Relaxed crystal structures

Sr12BiTa7O32 (P1), relaxed in HSE06:
{"group": "P1", "cell": {"a": 9.953, "b": 9.089, "c": 9.638, "alpha": 90.13, "beta": 112.56, "gamma": 89.92}, "sites": [["Bi", "1a", 0.0678, 0.356, 0.6263], ["Sr", "1a", -0.0005, 0.2365, 0.251], ["Sr", "1a", 0.001, 0.7641, 0.7506], ["Sr", "1a", 0.5001, 0.7399, 0.2497], ["Sr", "1a", 0.5027, 0.2605, 0.7508], ["Sr", "1a", 0.1872, 0.0514, 0.0087], ["Sr", "1a", 0.8123, 0.0498, 0.493], ["Sr", "1a", 0.8132, 0.9462, 0.9948], ["Sr", "1a", 0.1871, 0.9452, 0.5036], ["Sr", "1a", 0.6838, 0.5535, 0.0047], ["Sr", "1a", 0.3152, 0.5548, 0.493], ["Sr", "1a", 0.3164, 0.4467, 0.9979], ["Sr", "1a", 0.685, 0.4482, 0.5025], ["Ta", "1a", 0.9326, 0.3563, 0.8844], ["Ta", "1a", 0.933, 0.6458, 0.3739], ["Ta", "1a", 0.0665, 0.6435, 0.1206], ["Ta", "1a", 0.5662, 0.857, 0.6221], ["Ta", "1a", 0.4341, 0.8566, 0.8784], ["Ta", "1a", 0.4351, 0.1433, 0.3787], ["Ta", "1a", 0.566, 0.1427, 0.1219], ["O", "1a", 0.9567, 0.4479, 0.0889], ["O", "1a", 0.0439, 0.4536, 0.407], ["O", "1a", 0.0423, 0.551, 0.9115], ["O", "1a", 0.9526, 0.5584, 0.586], ["O", "1a", 0.4556, 0.9488, 0.0874], ["O", "1a", 0.5449, 0.9488, 0.4129], ["O", "1a", 0.544, 0.0507, 0.9129], ["O", "1a", 0.4567, 0.0513, 0.5873], ["O", "1a", 0.0522, 0.1634, 0.5166], ["O", "1a", 0.9447, 0.1755, 0.9828], ["O", "1a", 0.9464, 0.8235, 0.4777], ["O", "1a", 0.0531, 0.823, 0.0204], ["O", "1a", 0.5531, 0.6775, 0.5196], ["O", "1a", 0.4477, 0.6774, 0.9805], ["O", "1a", 0.448, 0.3233, 0.4799], ["O", "1a", 0.554, 0.3225, 0.0216], ["O", "1a", 0.12, 0.2878, 0.8568], ["O", "1a", 0.8753, 0.2924, 0.6571], ["O", "1a", 0.8803, 0.7065, 0.1521], ["O", "1a", 0.1191, 0.7093, 0.3422], ["O", "1a", 0.6189, 0.7926, 0.845], ["O", "1a", 0.3819, 0.7936, 0.6549], ["O", "1a", 0.3821, 0.2068, 0.1557], ["O", "1a", 0.6196, 0.2068, 0.3455], ["O", "1a", 0.235, 0.0903, 0.3002], ["O", "1a", 0.7658, 0.0886, 0.1995], ["O", "1a", 0.7664, 0.9093, 0.7001], ["O", "1a", 0.2341, 0.9083, 0.8016], ["O", "1a", 0.7326, 0.5923, 0.2985], ["O", "1a", 0.2667, 0.5912, 0.1981], ["O", "1a", 0.28, 0.4175, 0.706], ["O", "1a", 0.7328, 0.408, 0.8043]]}

Sr12AuTa7O32 (P1), relaxed in HSE06:
{"group": "P1", "cell": {"a": 10.013, "b": 9.115, "c": 9.516, "alpha": 89.44, "beta": 112.82, "gamma": 90.4}, "sites": [["Au", "1a", 0.0625, 0.3606, 0.6212], ["Sr", "1a", 0.0037, 0.2299, 0.2556], ["Sr", "1a", 0.0008, 0.7739, 0.7547], ["Sr", "1a", 0.4989, 0.7391, 0.2513], ["Sr", "1a", 0.4926, 0.2598, 0.7442], ["Sr", "1a", 0.1851, 0.0529, 0.0012], ["Sr", "1a", 0.8171, 0.0607, 0.4967], ["Sr", "1a", 0.8149, 0.948, 0.9972], ["Sr", "1a", 0.1881, 0.9456, 0.5119], ["Sr", "1a", 0.6862, 0.5512, 0.0073], ["Sr", "1a", 0.3187, 0.5553, 0.4971], ["Sr", "1a", 0.3088, 0.4501, 0.9822], ["Sr", "1a", 0.6719, 0.4453, 0.493], ["Ta", "1a", 0.9296, 0.3607, 0.877], ["Ta", "1a", 0.9337, 0.648, 0.3843], ["Ta", "1a", 0.0646, 0.6412, 0.1221], ["Ta", "1a", 0.5678, 0.8588, 0.6226], ["Ta", "1a", 0.4374, 0.8556, 0.8812], ["Ta", "1a", 0.4314, 0.1406, 0.3746], ["Ta", "1a", 0.5652, 0.1441, 0.1193], ["O", "1a", 0.9565, 0.4441, 0.0904], ["O", "1a", 0.0145, 0.4335, 0.4083], ["O", "1a", 0.0364, 0.5551, 0.9108], ["O", "1a", 1.0007, 0.5761, 0.6069], ["O", "1a", 0.4574, 0.9485, 0.0888], ["O", "1a", 0.5436, 0.9481, 0.4118], ["O", "1a", 0.5457, 0.051, 0.9118], ["O", "1a", 0.4557, 0.051, 0.5858], ["O", "1a", 0.0705, 0.1583, 0.5503], ["O", "1a", 0.9478, 0.1783, 0.9769], ["O", "1a", 0.9402, 0.831, 0.4745], ["O", "1a", 0.0547, 0.8246, 0.026], ["O", "1a", 0.5562, 0.6777, 0.5247], ["O", "1a", 0.4511, 0.6749, 0.9835], ["O", "1a", 0.4424, 0.3217, 0.4714], ["O", "1a", 0.549, 0.3245, 0.0162], ["O", "1a", 0.1104, 0.2935, 0.838], ["O", "1a", 0.8719, 0.3096, 0.64], ["O", "1a", 0.8817, 0.704, 0.1545], ["O", "1a", 0.1173, 0.6954, 0.351], ["O", "1a", 0.6217, 0.7932, 0.8497], ["O", "1a", 0.3849, 0.7943, 0.6559], ["O", "1a", 0.3784, 0.2059, 0.1478], ["O", "1a", 0.6157, 0.2056, 0.3429], ["O", "1a", 0.2326, 0.0852, 0.2965], ["O", "1a", 0.7662, 0.0953, 0.1996], ["O", "1a", 0.7664, 0.9158, 0.7026], ["O", "1a", 0.2377, 0.9039, 0.8037], ["O", "1a", 0.734, 0.5961, 0.3096], ["O", "1a", 0.2642, 0.5903, 0.1983], ["O", "1a", 0.272, 0.4076, 0.6833], ["O", "1a", 0.7302, 0.4052, 0.7978]]}

Sr12Ta7ReO32 (P1), relaxed in HSE06:
{"group": "P1", "cell": {"a": 9.928, "b": 9.037, "c": 9.592, "alpha": 89.99, "beta": 112.59, "gamma": 89.95}, "sites": [["Re", "1a", 0.0696, 0.3601, 0.6256], ["Sr", "1a", -0.0007, 0.2406, 0.2517], ["Sr", "1a", 0.0005, 0.7608, 0.7516], ["Sr", "1a", 0.5011, 0.7374, 0.2506], ["Sr", "1a", 0.5001, 0.2629, 0.7495], ["Sr", "1a", 0.1851, 0.0521, 0.0039], ["Sr", "1a", 0.8145, 0.0545, 0.4975], ["Sr", "1a", 0.8141, 0.9487, 0.9947], ["Sr", "1a", 0.1857, 0.9485, 0.5079], ["Sr", "1a", 0.6868, 0.5527, 0.0055], ["Sr", "1a", 0.3146, 0.5544, 0.4921], ["Sr", "1a", 0.3128, 0.4468, 0.9953], ["Sr", "1a", 0.6863, 0.445, 0.5033], ["Ta", "1a", 0.9325, 0.3565, 0.8721], ["Ta", "1a", 0.9347, 0.6435, 0.3771], ["Ta", "1a", 0.0657, 0.6425, 0.1224], ["Ta", "1a", 0.5662, 0.8567, 0.6221], ["Ta", "1a", 0.4345, 0.856, 0.8787], ["Ta", "1a", 0.4326, 0.1431, 0.3778], ["Ta", "1a", 0.5658, 0.1435, 0.1218], ["O", "1a", 0.9538, 0.4513, 0.088], ["O", "1a", 0.0442, 0.4505, 0.4141], ["O", "1a", 0.0464, 0.5484, 0.9135], ["O", "1a", 0.9605, 0.5467, 0.5947], ["O", "1a", 0.456, 0.9482, 0.0878], ["O", "1a", 0.5437, 0.9483, 0.4128], ["O", "1a", 0.5445, 0.0516, 0.9125], ["O", "1a", 0.4548, 0.0519, 0.5875], ["O", "1a", 0.0549, 0.1776, 0.5305], ["O", "1a", 0.9488, 0.1789, 0.9794], ["O", "1a", 0.9476, 0.8212, 0.4831], ["O", "1a", 0.0511, 0.8226, 0.019], ["O", "1a", 0.5545, 0.6762, 0.521], ["O", "1a", 0.4471, 0.6753, 0.9802], ["O", "1a", 0.4465, 0.3238, 0.4789], ["O", "1a", 0.5515, 0.3241, 0.0197], ["O", "1a", 0.1201, 0.2896, 0.8397], ["O", "1a", 0.8757, 0.2897, 0.6533], ["O", "1a", 0.8801, 0.7096, 0.1565], ["O", "1a", 0.1195, 0.7092, 0.3446], ["O", "1a", 0.6194, 0.7923, 0.8463], ["O", "1a", 0.3812, 0.7928, 0.6545], ["O", "1a", 0.3793, 0.207, 0.1536], ["O", "1a", 0.6179, 0.2065, 0.3445], ["O", "1a", 0.2316, 0.091, 0.3007], ["O", "1a", 0.7672, 0.0919, 0.2], ["O", "1a", 0.7667, 0.9103, 0.701], ["O", "1a", 0.2335, 0.9083, 0.8006], ["O", "1a", 0.7346, 0.589, 0.3024], ["O", "1a", 0.2668, 0.5898, 0.1999], ["O", "1a", 0.2658, 0.4156, 0.6938], ["O", "1a", 0.7323, 0.411, 0.8003]]}

Sr12IrTa7O32 (P1), relaxed in HSE06:
{"group": "P1", "cell": {"a": 9.94, "b": 9.099, "c": 9.532, "alpha": 89.68, "beta": 112.57, "gamma": 90.36}, "sites": [["Ir", "1a", 0.0638, 0.3623, 0.619], ["Sr", "1a", 0.0021, 0.2327, 0.2543], ["Sr", "1a", 0.0004, 0.7682, 0.7531], ["Sr", "1a", 0.4989, 0.7386, 0.2503], ["Sr", "1a", 0.4976, 0.26, 0.7472], ["Sr", "1a", 0.1842, 0.0534, 0.0005], ["Sr", "1a", 0.8172, 0.0585, 0.4968], ["Sr", "1a", 0.815, 0.9471, 0.9966], ["Sr", "1a", 0.1861, 0.947, 0.5101], ["Sr", "1a", 0.6861, 0.5508, 0.0044], ["Sr", "1a", 0.3173, 0.5546, 0.4943], ["Sr", "1a", 0.31, 0.4477, 0.9922], ["Sr", "1a", 0.6821, 0.4468, 0.5007], ["Ta", "1a", 0.9349, 0.3578, 0.8759], ["Ta", "1a", 0.9306, 0.6464, 0.3821], ["Ta", "1a", 0.0646, 0.6412, 0.1222], ["Ta", "1a", 0.5671, 0.8579, 0.6217], ["Ta", "1a", 0.4359, 0.8551, 0.8798], ["Ta", "1a", 0.4323, 0.1418, 0.3768], ["Ta", "1a", 0.5653, 0.1434, 0.1201], ["O", "1a", 0.9562, 0.4449, 0.0884], ["O", "1a", 0.0252, 0.4379, 0.4128], ["O", "1a", 0.0437, 0.5533, 0.9139], ["O", "1a", 0.9689, 0.5646, 0.5971], ["O", "1a", 0.4562, 0.9481, 0.0877], ["O", "1a", 0.5433, 0.9482, 0.4119], ["O", "1a", 0.5458, 0.0508, 0.9118], ["O", "1a", 0.4558, 0.0515, 0.5873], ["O", "1a", 0.066, 0.1651, 0.543], ["O", "1a", 0.9466, 0.1777, 0.9775], ["O", "1a", 0.9406, 0.8285, 0.4758], ["O", "1a", 0.0551, 0.8235, 0.0246], ["O", "1a", 0.5556, 0.6771, 0.5226], ["O", "1a", 0.4477, 0.6745, 0.9808], ["O", "1a", 0.4438, 0.3227, 0.476], ["O", "1a", 0.5495, 0.3234, 0.0165], ["O", "1a", 0.1152, 0.2912, 0.8415], ["O", "1a", 0.8797, 0.3, 0.6422], ["O", "1a", 0.8807, 0.7047, 0.1532], ["O", "1a", 0.1161, 0.6976, 0.3507], ["O", "1a", 0.6205, 0.7922, 0.8477], ["O", "1a", 0.3828, 0.7928, 0.6543], ["O", "1a", 0.379, 0.2058, 0.1509], ["O", "1a", 0.617, 0.2067, 0.344], ["O", "1a", 0.2323, 0.0871, 0.2987], ["O", "1a", 0.7666, 0.0931, 0.1998], ["O", "1a", 0.767, 0.9138, 0.702], ["O", "1a", 0.2354, 0.9052, 0.8013], ["O", "1a", 0.7303, 0.5932, 0.3021], ["O", "1a", 0.266, 0.5897, 0.2026], ["O", "1a", 0.2621, 0.4122, 0.6881], ["O", "1a", 0.7332, 0.406, 0.7954]]}

Sr11PdTa8O32 (P2), relaxed in HSE06:
{"group": "P2", "cell": {"a": 9.91, "b": 9.05, "c": 9.47, "beta": 112.3}, "sites": [["Pd", "1a", 0, 0.1721, 0], ["Sr", "1b", 0, 0.7615, 0.5], ["Sr", "1c", 0.5, 0.7337, 0], ["Sr", "1d", 0.5, 0.2629, 0.5], ["Sr", "2e", 0.1858, 0.0519, 0.7599], ["Sr", "2e", 0.184, 0.9479, 0.2519], ["Sr", "2e", 0.6891, 0.5505, 0.7579], ["Sr", "2e", 0.6905, 0.4447, 0.2604], ["Ta", "2e", 0.0565, 0.3555, 0.3551], ["Ta", "2e", 0.0681, 0.6431, 0.8743], ["Ta", "2e", 0.5647, 0.8575, 0.3702], ["Ta", "2e", 0.5693, 0.1484, 0.8717], ["O", "2e", 0.9544, 0.456, 0.838], ["O", "2e", 0.9518, 0.548, 0.3392], ["O", "2e", 0.465, 0.948, 0.8419], ["O", "2e", 0.4503, 0.0542, 0.3359], ["O", "2e", 0.0394, 0.1789, 0.2299], ["O", "2e", 0.0529, 0.8226, 0.7687], ["O", "2e", 0.5569, 0.6754, 0.2733], ["O", "2e", 0.5479, 0.3277, 0.768], ["O", "2e", 0.1136, 0.2814, 0.6022], ["O", "2e", 0.1207, 0.7114, 0.0946], ["O", "2e", 0.6192, 0.793, 0.5972], ["O", "2e", 0.6179, 0.2052, 0.0974], ["O", "2e", 0.2232, 0.1142, 0.0524], ["O", "2e", 0.2349, 0.9141, 0.5509], ["O", "2e", 0.7315, 0.5893, 0.0503], ["O", "2e", 0.741, 0.3991, 0.5532]]}

Sr12IrTa7O32 (P1), relaxed in HSE06:
{"group": "P1", "cell": {"a": 9.943, "b": 9.099, "c": 10.003, "alpha": 62.81, "beta": 82.6, "gamma": 90.35}, "sites": [["Ir", "1a", 0.7555, 0.0533, 0.6182], ["Sr", "1a", 0.8738, 0.1013, 0.2568], ["Sr", "1a", 0.6249, 0.3917, 0.7522], ["Sr", "1a", 0.3761, 0.617, 0.2478], ["Sr", "1a", 0.1244, 0.8864, 0.7476], ["Sr", "1a", 0.1847, 0.0491, 0.0028], ["Sr", "1a", 0.5689, 0.8089, 0.4975], ["Sr", "1a", 0.3172, 0.4496, 0.9967], ["Sr", "1a", 0.9317, 0.6905, 0.5117], ["Sr", "1a", 0.6842, 0.5528, 0.0015], ["Sr", "1a", 0.0709, 0.3085, 0.4927], ["Sr", "1a", 0.8147, 0.9507, 0.9915], ["Sr", "1a", 0.4323, 0.1976, 0.499], ["Ta", "1a", 0.4989, 0.9231, 0.8726], ["Ta", "1a", 0.7407, 0.456, 0.3806], ["Ta", "1a", 0.0048, 0.5817, 0.1202], ["Ta", "1a", 0.256, 0.5462, 0.6221], ["Ta", "1a", 0.9955, 0.4118, 0.8829], ["Ta", "1a", 0.2441, 0.9527, 0.3777], ["Ta", "1a", 0.5053, 0.0817, 0.1216], ["O", "1a", 0.9148, 0.3968, 0.0933], ["O", "1a", 0.8197, 0.2318, 0.412], ["O", "1a", 0.5907, 0.097, 0.9121], ["O", "1a", 0.6713, 0.2668, 0.5955], ["O", "1a", 0.4115, 0.9078, 0.0825], ["O", "1a", 0.3376, 0.7424, 0.4116], ["O", "1a", 0.0873, 0.5945, 0.9132], ["O", "1a", 0.1627, 0.7567, 0.5887], ["O", "1a", 0.7953, 0.8928, 0.5434], ["O", "1a", 0.4587, 0.692, 0.9753], ["O", "1a", 0.704, 0.5905, 0.4752], ["O", "1a", 0.0425, 0.8136, 0.0178], ["O", "1a", 0.2945, 0.4166, 0.5214], ["O", "1a", 0.9577, 0.1809, 0.9825], ["O", "1a", 0.2057, 0.0847, 0.4762], ["O", "1a", 0.5427, 0.3128, 0.0228], ["O", "1a", 0.6957, 0.8698, 0.84], ["O", "1a", 0.56, 0.9804, 0.6402], ["O", "1a", 0.8053, 0.6299, 0.1505], ["O", "1a", 0.9414, 0.5235, 0.3486], ["O", "1a", 0.1964, 0.3686, 0.8489], ["O", "1a", 0.0557, 0.4636, 0.6558], ["O", "1a", 0.3036, 0.1282, 0.153], ["O", "1a", 0.4455, 0.0335, 0.3456], ["O", "1a", 0.0832, 0.9353, 0.3002], ["O", "1a", 0.6658, 0.9878, 0.2009], ["O", "1a", 0.416, 0.5617, 0.7021], ["O", "1a", 0.8349, 0.5021, 0.8043], ["O", "1a", 0.5802, 0.4443, 0.3003], ["O", "1a", 0.1668, 0.4939, 0.2009], ["O", "1a", 0.9191, 0.0686, 0.6872], ["O", "1a", 0.337, 0.0108, 0.7921]]}

Sr9Ta5TeO24 (P1), relaxed in HSE06:
{"group": "P1", "cell": {"a": 15.799, "b": 9.108, "c": 9.637, "alpha": 89.72, "beta": 111.17, "gamma": 72.39}, "sites": [["Te", "1a", 0.0424, 0.3459, 0.6137], ["Te", "1a", 0.6019, 0.0327, 0.8458], ["Sr", "1a", 0.0127, 0.2289, 0.2516], ["Sr", "1a", 0.4564, 0.3328, 0.0021], ["Sr", "1a", 0.3704, 0.5569, 0.2547], ["Sr", "1a", 0.6574, 0.9491, 0.2519], ["Sr", "1a", 0.0102, 0.7721, 0.759], ["Sr", "1a", 0.6641, 0.4079, 0.7502], ["Sr", "1a", 0.3258, 0.0947, 0.7408], ["Sr", "1a", 0.1319, 0.9797, 0.0141], ["Sr", "1a", 0.7877, 0.6637, 0.002], ["Sr", "1a", 0.8805, 0.0017, 0.9932], ["Sr", "1a", 0.5383, 0.6901, 0.9916], ["Sr", "1a", 0.2092, 0.3501, 0.9997], ["Sr", "1a", 0.876, 0.1343, 0.4924], ["Sr", "1a", 0.2198, 0.4483, 0.4861], ["Sr", "1a", 0.5412, 0.7677, 0.4901], ["Sr", "1a", 0.1275, 0.8805, 0.5106], ["Sr", "1a", 0.776, 0.5669, 0.4933], ["Sr", "1a", 0.4598, 0.1933, 0.4999], ["Ta", "1a", 0.3796, 0.6572, 0.6162], ["Ta", "1a", 0.7293, -0.0052, 0.6311], ["Ta", "1a", 0.952, 0.6797, 0.3818], ["Ta", "1a", 0.617, 0.35, 0.3357], ["Ta", "1a", 0.2915, 0.9897, 0.3774], ["Ta", "1a", 0.9558, 0.3883, 0.879], ["Ta", "1a", 0.2939, 0.7119, 0.8789], ["Ta", "1a", 0.0429, 0.6185, 0.125], ["Ta", "1a", 0.7374, 0.2919, 0.1233], ["Ta", "1a", 0.3757, 0.9622, 0.1154], ["O", "1a", 0.9689, 0.4613, 0.0849], ["O", "1a", 0.3085, 0.7957, 0.0882], ["O", "1a", 0.6376, 0.2211, 0.1414], ["O", "1a", 0.0239, 0.5478, 0.9126], ["O", "1a", 0.7367, 0.204, 0.9489], ["O", "1a", 0.3614, 0.874, 0.91], ["O", "1a", -0.0081, 0.4358, 0.4008], ["O", "1a", 0.3674, 0.7573, 0.412], ["O", "1a", 0.7094, 0.1261, 0.4385], ["O", "1a", 1.0069, 0.5718, 0.6097], ["O", "1a", 0.6324, 0.1682, 0.6447], ["O", "1a", 0.3063, 0.8907, 0.5842], ["O", "1a", 0.0453, 0.1545, 0.5386], ["O", "1a", 0.3738, 0.4813, 0.5132], ["O", "1a", 0.6923, 0.8424, 0.5112], ["O", "1a", 0.9654, 0.8529, 0.4808], ["O", "1a", 0.6328, 0.4807, 0.489], ["O", "1a", 0.2964, 0.1675, 0.4724], ["O", "1a", 0.9757, 0.1936, 0.9738], ["O", "1a", 0.2998, 0.5294, 0.982], ["O", "1a", 0.6295, 0.8668, 0.9949], ["O", "1a", 0.0405, 0.8028, 0.0326], ["O", "1a", 0.6984, 0.4925, 0.0221], ["O", "1a", 0.3592, 0.1505, 0.0112], ["O", "1a", 0.0783, 0.2743, 0.8273], ["O", "1a", 0.4129, 0.5893, 0.8433], ["O", "1a", 0.7555, 0.8899, 0.8243], ["O", "1a", 0.919, 0.7457, 0.1585], ["O", "1a", 0.5338, 0.5088, 0.1769], ["O", "1a", 0.2524, 0.0831, 0.1522], ["O", "1a", 0.9211, 0.3666, 0.6349], ["O", "1a", 0.2579, 0.6578, 0.6523], ["O", "1a", 0.5506, 0.9414, 0.6766], ["O", "1a", 0.0765, 0.6507, 0.3499], ["O", "1a", 0.7415, 0.3705, 0.3254], ["O", "1a", 0.4102, -0.0089, 0.3409], ["O", "1a", 0.1599, -0.001, 0.2996], ["O", "1a", 0.5061, 0.2902, 0.3117], ["O", "1a", 0.82, 0.7126, 0.3233], ["O", "1a", 0.8588, 0.995, 0.7042], ["O", "1a", 0.5118, 0.6294, 0.693], ["O", "1a", 0.172, 0.3229, 0.6624], ["O", "1a", 0.8685, 0.1686, 0.2233], ["O", "1a", 0.1725, 0.492, 0.1993], ["O", "1a", 0.5093, 0.8611, 0.1898], ["O", "1a", 0.1616, 0.8335, 0.8003], ["O", "1a", 0.8231, 0.4887, 0.799], ["O", "1a", 0.4726, 0.1651, 0.8108]]}

Sr12Ta7IO32 (P1), relaxed in HSE06:
{"group": "P1", "cell": {"a": 9.908, "b": 9.138, "c": 9.691, "alpha": 89.78, "beta": 112.32, "gamma": 90.99}, "sites": [["I", "1a", 0.0891, 0.3351, 0.6602], ["Sr", "1a", 0.0112, 0.2697, 0.248], ["Sr", "1a", 0.0006, 0.7421, 0.7461], ["Sr", "1a", 0.4672, 0.7384, 0.2469], ["Sr", "1a", 0.4927, 0.256, 0.7508], ["Sr", "1a", 0.1901, 0.0326, 0.0139], ["Sr", "1a", 0.8113, 0.0502, 0.4923], ["Sr", "1a", 0.8156, 0.9503, 0.9956], ["Sr", "1a", 0.193, 0.9566, 0.51], ["Sr", "1a", 0.6822, 0.5645, 0.0049], ["Sr", "1a", 0.3134, 0.5653, 0.4947], ["Sr", "1a", 0.3196, 0.4296, 1.0075], ["Sr", "1a", 0.6786, 0.4411, 0.5027], ["Ta", "1a", 0.9092, 0.3554, 0.874], ["Ta", "1a", 0.8925, 0.6573, 0.3731], ["Ta", "1a", 0.0756, 0.6602, 0.1642], ["Ta", "1a", 0.5662, 0.8565, 0.621], ["Ta", "1a", 0.4341, 0.8506, 0.8824], ["Ta", "1a", 0.4349, 0.1448, 0.3806], ["Ta", "1a", 0.5695, 0.141, 0.1208], ["O", "1a", 0.9418, 0.4757, 0.0549], ["O", "1a", 0.0386, 0.5305, 0.3503], ["O", "1a", 0.0589, 0.4754, 0.8484], ["O", "1a", 0.9044, 0.5659, 0.5512], ["O", "1a", 0.4583, 0.9426, 0.0886], ["O", "1a", 0.5425, 0.9475, 0.4132], ["O", "1a", 0.5478, 0.049, 0.9167], ["O", "1a", 0.4602, 0.0525, 0.588], ["O", "1a", 0.0634, 0.1905, 0.5152], ["O", "1a", 0.9581, 0.1829, 0.9882], ["O", "1a", 0.9508, 0.8376, 0.4741], ["O", "1a", 0.0512, 0.7948, 0.0089], ["O", "1a", 0.5508, 0.6771, 0.5211], ["O", "1a", 0.4395, 0.6708, 0.9788], ["O", "1a", 0.4441, 0.3234, 0.4794], ["O", "1a", 0.5565, 0.3208, 0.0221], ["O", "1a", 0.1804, 0.2181, 0.8196], ["O", "1a", 0.8849, 0.2638, 0.6783], ["O", "1a", 0.8815, 0.7327, 0.1687], ["O", "1a", 0.1888, 0.7746, 0.3263], ["O", "1a", 0.6195, 0.7926, 0.8483], ["O", "1a", 0.3828, 0.7959, 0.6581], ["O", "1a", 0.3844, 0.1965, 0.155], ["O", "1a", 0.6204, 0.2079, 0.3471], ["O", "1a", 0.2317, 0.1048, 0.3034], ["O", "1a", 0.7722, 0.102, 0.1996], ["O", "1a", 0.7684, 0.9045, 0.6987], ["O", "1a", 0.233, 0.893, 0.806], ["O", "1a", 0.6943, 0.6016, 0.2805], ["O", "1a", 0.2474, 0.5512, 0.1897], ["O", "1a", 0.2763, 0.4131, 0.6873], ["O", "1a", 0.7136, 0.4108, 0.7937]]}

Sr8LaTa6O24 (P1), relaxed in HSE06:
{"group": "P1", "cell": {"a": 15.503, "b": 9.08, "c": 9.541, "alpha": 89.97, "beta": 110.99, "gamma": 72.91}, "sites": [["La", "1a", 0.2076, 0.3369, 0.9935], ["La", "1a", 0.6691, 0.4323, 0.7505], ["Sr", "1a", 0.0053, 0.2404, 0.2508], ["Sr", "1a", 0.4558, 0.3229, 0.0053], ["Sr", "1a", 0.3335, 0.5746, 0.2522], ["Sr", "1a", 0.664, 0.9032, 0.2493], ["Sr", "1a", 0.0008, 0.7582, 0.7479], ["Sr", "1a", 0.3301, 0.0923, 0.7492], ["Sr", "1a", 0.1239, 0.9877, 0.0079], ["Sr", "1a", 0.7923, 0.6611, 0.0082], ["Sr", "1a", 0.8793, 0.0094, 0.9948], ["Sr", "1a", 0.5399, 0.6774, 0.9986], ["Sr", "1a", 0.8792, 0.1129, 0.4935], ["Sr", "1a", 0.2094, 0.4462, 0.4981], ["Sr", "1a", 0.5412, 0.7882, 0.4915], ["Sr", "1a", 0.1251, 0.8859, 0.5056], ["Sr", "1a", 0.7913, 0.5494, 0.5003], ["Sr", "1a", 0.4533, 0.2195, 0.5054], ["Ta", "1a", 0.0415, 0.3377, 0.6301], ["Ta", "1a", 0.9556, 0.3773, 0.8661], ["Ta", "1a", 0.3792, 0.666, 0.6232], ["Ta", "1a", 0.712, -0.0002, 0.6215], ["Ta", "1a", 0.9552, 0.6644, 0.3767], ["Ta", "1a", 0.6222, 0.3323, 0.3786], ["Ta", "1a", 0.2908, 0.9957, 0.3715], ["Ta", "1a", 0.2885, 0.7125, 0.8791], ["Ta", "1a", 0.6216, 0.0451, 0.8783], ["Ta", "1a", 0.0441, 0.6201, 0.1214], ["Ta", "1a", 0.7113, 0.2885, 0.1211], ["Ta", "1a", 0.3744, 0.9542, 0.1322], ["O", "1a", 0.9678, 0.4714, 0.0825], ["O", "1a", 0.2968, 0.7995, 0.0863], ["O", "1a", 0.642, 0.126, 0.0885], ["O", "1a", 0.0383, 0.527, 0.9126], ["O", "1a", 0.6921, 0.2137, 0.9055], ["O", "1a", 0.3617, 0.8663, 0.9142], ["O", "1a", 0.0307, 0.437, 0.4166], ["O", "1a", 0.3736, 0.7624, 0.4185], ["O", "1a", 0.6908, 0.1008, 0.4109], ["O", "1a", 0.9601, 0.5694, 0.583], ["O", "1a", 0.6423, 0.2385, 0.5949], ["O", "1a", 0.3068, 0.8941, 0.5874], ["O", "1a", 0.0356, 0.1593, 0.5227], ["O", "1a", 0.3676, 0.4934, 0.5192], ["O", "1a", 0.7046, 0.8232, 0.5227], ["O", "1a", 0.9665, 0.838, 0.4796], ["O", "1a", 0.6316, 0.5089, 0.4823], ["O", "1a", 0.2964, 0.1745, 0.4787], ["O", "1a", 0.9655, 0.1938, 0.9766], ["O", "1a", 0.2975, 0.5247, 0.9818], ["O", "1a", 0.6278, 0.8617, 0.9766], ["O", "1a", 0.0332, 0.8026, 0.0148], ["O", "1a", 0.7014, 0.4748, 0.0174], ["O", "1a", 0.3631, 0.1448, 0.0203], ["O", "1a", 0.0865, 0.2321, 0.8491], ["O", "1a", 0.414, 0.5836, 0.8467], ["O", "1a", 0.7461, 0.9242, 0.8482], ["O", "1a", 0.9206, 0.7517, 0.1554], ["O", "1a", 0.5871, 0.4115, 0.1542], ["O", "1a", 0.2454, 0.1064, 0.1518], ["O", "1a", 0.9136, 0.3195, 0.652], ["O", "1a", 0.2557, 0.6654, 0.6551], ["O", "1a", 0.588, 1.0033, 0.6539], ["O", "1a", 0.0808, 0.6638, 0.3423], ["O", "1a", 0.7456, 0.3315, 0.3441], ["O", "1a", 0.4166, 0.0173, 0.3468], ["O", "1a", 0.1577, -0.0008, 0.2985], ["O", "1a", 0.4892, 0.3481, 0.3038], ["O", "1a", 0.82, 0.68, 0.2954], ["O", "1a", 0.845, 0.9849, 0.6978], ["O", "1a", 0.5186, 0.6402, 0.7032], ["O", "1a", 0.1764, 0.3358, 0.71], ["O", "1a", 0.8448, 0.1721, 0.1952], ["O", "1a", 0.1795, 0.4965, 0.1941], ["O", "1a", 0.5095, 0.828, 0.2033], ["O", "1a", 0.1547, 0.8286, 0.7987], ["O", "1a", 0.816, 0.5002, 0.7982], ["O", "1a", 0.4879, 0.164, 0.8023]]}
